Relaxed point defects in Cu3AsS4 (Pmn21)

Each is one defect in a periodic cell, named by the atoms that it adds and removes. Nearby atoms may have rearranged, and its site needn't be the most stable one. Unless it was free, the lattice is the bulk crystal's, which may come from another functional.

One As vacancy (As7Cu24S32, charge -2, atomic moments summing to 0.8 μB), loosely relaxed in r2SCAN:
63
Lattice="7.3732 6.4072 -6.1266 7.3732 -6.4072 -6.1266 -7.3732 6.4072 -6.1266" pbc="T T T"
S 5.49 4.25 -16.083
S 9.255 4.251 -16.083
As 7.374 5.307 -15.322
Cu 3.66 5.393 -15.293
S 7.374 5.334 -13.055
S 5.524 2.149 -13.035
S 1.852 2.163 -13.027
S 9.223 2.151 -13.035
S 3.663 5.401 -13.026
S 1.872 8.531 -13.012
Cu 7.375 0.906 -12.374
Cu 0 1.015 -12.215
As 3.688 1.107 -12.24
As 11.059 1.106 -12.242
Cu 5.541 4.286 -12.232
Cu 9.206 4.287 -12.231
As 3.709 7.481 -12.234
Cu 1.881 10.689 -12.231
Cu 1.816 4.287 -12.105
Cu -0.004 7.428 -12.079
S 5.545 -2.144 -9.956
S 9.201 -2.143 -9.954
S 7.375 0.985 -9.979
S 3.675 1.092 -9.961
S 11.075 1.091 -9.966
S 3.684 7.478 -9.984
S 0.003 1.028 -9.929
S 5.51 4.247 -9.947
S 9.238 4.247 -9.948
S -1.786 4.281 -9.902
S 1.788 4.28 -9.902
S 0.001 7.37 -9.89
Cu 3.714 -1.014 -9.166
Cu 5.544 2.084 -9.171
Cu 9.208 2.084 -9.175
Cu -1.835 2.197 -9.238
Cu 1.839 2.196 -9.235
Cu -3.618 5.297 -9.237
Cu 3.62 5.295 -9.238
As 7.375 5.3 -9.182
Cu -1.77 8.501 -9.231
Cu 1.77 8.501 -9.229
As 7.374 -1.085 -9.126
S 0 5.256 -6.996
S 5.519 -4.246 -6.9
S 3.711 -1.005 -6.9
S 5.502 2.126 -6.884
S -1.881 2.191 -6.894
S 1.881 2.193 -6.891
S 7.375 5.293 -6.927
S -3.673 5.435 -6.922
S 3.678 5.435 -6.923
S 7.374 -1.089 -6.835
Cu -0.001 1.081 -6.129
As 3.664 1.075 -6.106
Cu -1.8 4.341 -6.148
Cu 1.802 4.348 -6.146
Cu 5.497 4.283 -6.104
Cu 5.558 -2.118 -5.979
S 3.688 1.071 -3.856
S -0.001 0.986 -3.841
Cu -1.843 2.121 -3.056
Cu 1.842 2.123 -3.056

One interstitial Cu atom (As8Cu25S32, charge +1), loosely relaxed in r2SCAN:
65
Lattice="7.3732 6.4072 -6.1266 7.3732 -6.4072 -6.1266 -7.3732 6.4072 -6.1266" pbc="T T T"
S 5.525 4.231 -16.068
S 9.207 4.229 -16.059
As 7.367 5.235 -15.281
Cu 3.691 5.406 -15.289
S 1.874 2.149 -13.021
S 5.513 2.147 -13
S 9.233 2.151 -12.99
S 7.375 5.265 -13.048
S 3.711 5.418 -13.017
S 1.864 8.556 -12.992
Cu 0 0.99 -12.248
Cu 7.364 1.029 -12.185
As 3.7 1.077 -12.235
As 11.048 1.079 -12.234
Cu 1.875 4.314 -12.223
Cu 5.533 4.28 -12.199
Cu 9.217 4.28 -12.187
Cu -0.002 7.406 -12.225
As 3.691 7.499 -12.241
Cu 1.846 10.691 -12.195
Cu 0.004 3.159 -10.928
S 3.677 1.114 -9.998
S 11.06 1.114 -9.998
S -0.003 7.447 -9.95
S 3.682 7.516 -9.998
S 5.532 -2.156 -9.936
S 9.201 -2.159 -9.926
S -0.007 0.948 -9.94
S 7.368 0.997 -9.925
S 5.551 4.227 -9.938
S 9.182 4.225 -9.927
S -1.841 4.295 -9.919
S 1.822 4.298 -9.907
As 7.369 -1.092 -9.196
Cu 3.682 -1.002 -9.163
Cu -1.835 2.115 -9.159
Cu 1.827 2.114 -9.153
As 7.369 5.306 -9.176
Cu 5.519 2.096 -9.135
Cu 9.219 2.096 -9.127
As -0.007 5.421 -9.092
Cu 3.795 5.443 -9.124
Cu -1.865 8.508 -9.139
Cu 1.853 8.513 -9.125
S 7.376 -1.113 -6.951
S 5.507 -4.265 -6.897
S 3.666 -0.991 -6.891
S -1.85 2.147 -6.878
S 5.514 2.143 -6.871
S 1.858 2.152 -6.876
S 0.003 5.316 -6.869
S 7.375 5.273 -6.934
S -3.688 5.402 -6.878
S 3.69 5.402 -6.874
Cu 5.508 -2.094 -6.105
Cu 0.001 0.986 -6.109
As 3.684 1.09 -6.115
Cu -1.843 4.286 -6.073
Cu 1.846 4.283 -6.061
Cu 5.532 4.283 -6.078
S 3.678 1.103 -3.873
S -0.007 0.979 -3.83
Cu 3.594 -0.979 -3.005
Cu -1.841 2.11 -3.043
Cu 1.829 2.108 -3.039

Cu in place of one As atom (As7Cu25S32, charge -2), loosely relaxed in r2SCAN:
64
Lattice="7.3732 6.4072 -6.1266 7.3732 -6.4072 -6.1266 -7.3732 6.4072 -6.1266" pbc="T T T"
S 5.415 4.273 -16.141
S 9.328 4.276 -16.141
As 7.372 5.265 -15.338
Cu 3.679 5.429 -15.276
S 5.526 2.158 -13.063
S 9.22 2.16 -13.065
S 1.854 2.158 -13.045
S 7.376 5.335 -13.018
S 3.669 5.402 -13.008
S 1.868 8.534 -13.024
Cu 7.374 0.995 -12.292
Cu 1.907 10.692 -12.289
Cu -0.002 1.02 -12.235
As 3.693 1.106 -12.241
As 11.05 1.106 -12.238
Cu 1.826 4.273 -12.152
Cu 5.537 4.286 -12.236
Cu 9.211 4.285 -12.234
Cu -0.005 7.459 -12.153
As 3.703 7.486 -12.234
S 5.532 4.244 -9.954
S 9.215 4.243 -9.955
S 3.657 7.463 -9.974
S 5.453 -2.17 -9.939
S 9.286 -2.164 -9.935
S 0 1.028 -9.947
S 7.371 0.977 -9.941
S 3.685 1.112 -9.926
S 11.056 1.112 -9.924
S -1.794 4.25 -9.926
S 1.793 4.253 -9.926
S 0 7.425 -9.949
As 7.37 -1.15 -9.155
Cu 3.695 -0.977 -9.151
Cu -1.841 2.148 -9.207
Cu 5.546 2.097 -9.178
Cu 9.194 2.097 -9.175
Cu 1.838 2.151 -9.209
Cu 3.641 5.295 -9.249
As 7.374 5.319 -9.172
Cu -1.791 8.563 -9.239
Cu 1.788 8.565 -9.239
Cu 0 5.354 -9.096
S -3.651 5.439 -6.958
S 3.653 5.442 -6.959
S 5.515 -4.252 -6.917
S 7.375 -1.074 -6.857
S 3.704 -1.003 -6.881
S 5.504 2.13 -6.9
S -1.859 2.177 -6.898
S 1.857 2.176 -6.897
S 0.001 5.283 -6.871
S 7.373 5.291 -6.91
Cu 5.468 4.287 -6.161
Cu -0.003 1.064 -6.118
As 3.671 1.081 -6.107
Cu -1.839 4.3 -6.102
Cu 1.843 4.301 -6.101
Cu 5.547 -2.133 -6.027
S -0.001 1.01 -3.839
S 3.711 1.055 -3.847
Cu 3.734 -1.111 -3.12
Cu -1.861 2.098 -3.066
Cu 1.857 2.102 -3.066

As in place of one S atom (As9Cu24S31, charge -2, atomic moments summing to 0.8 μB), loosely relaxed in r2SCAN:
64
Lattice="7.3732 6.4072 -6.1266 7.3732 -6.4072 -6.1266 -7.3732 6.4072 -6.1266" pbc="T T T"
S 5.581 4.207 -16.055
S 9.165 4.203 -16.043
As 7.373 5.392 -15.312
S 1.869 2.163 -13.052
S 7.361 5.247 -13.057
S 3.678 5.428 -13.087
S 5.504 2.128 -13.005
S 9.227 2.125 -13.001
S 1.844 8.575 -13.033
Cu 1.869 4.308 -12.255
Cu 5.475 4.281 -12.264
Cu 7.364 1.016 -12.203
As 3.674 1.079 -12.24
As 11.064 1.077 -12.24
Cu 9.236 4.281 -12.249
Cu -0.001 7.419 -12.245
As 3.665 7.499 -12.218
Cu 1.812 10.699 -12.19
S 5.571 -2.178 -9.952
S 3.705 1.02 -9.993
S 11.03 1.017 -9.992
As -0.003 1.239 -9.963
S 5.408 4.239 -10.001
S 9.333 4.244 -9.987
S -2.064 4.284 -10.008
S 2.047 4.282 -10.005
S -0.002 7.341 -9.958
S 9.175 -2.175 -9.948
S 7.374 1.022 -9.938
S 3.688 7.587 -9.932
Cu 3.672 -1.097 -9.207
As 7.37 -1.085 -9.164
Cu 11.063 -1.1 -9.205
Cu 5.514 2.12 -9.19
Cu 9.228 2.119 -9.184
Cu -1.99 2.196 -9.154
Cu 1.985 2.196 -9.152
As -0.002 5.183 -9.223
As 7.372 5.198 -9.195
Cu -3.74 5.509 -9.136
Cu 3.742 5.5 -9.141
Cu -1.783 8.468 -9.143
Cu 1.787 8.465 -9.138
S 3.654 -0.979 -6.964
S 5.489 -4.237 -6.922
S 7.357 -1.119 -6.911
S -1.88 2.154 -6.891
S 1.873 2.153 -6.884
S 5.521 2.165 -6.912
S 0.004 5.32 -6.902
S -3.705 5.406 -6.869
S 3.706 5.405 -6.871
S 7.377 5.356 -6.886
Cu 7.373 -5.337 -6.141
Cu 5.464 -2.091 -6.13
Cu 0 0.975 -6.136
As 3.699 1.089 -6.091
Cu -1.835 4.293 -6.097
Cu 1.841 4.292 -6.095
Cu 5.569 4.288 -6.068
S 0.001 0.929 -3.857
S 3.685 1.189 -3.806
Cu -1.787 2.078 -3.056
Cu 1.785 2.083 -3.053
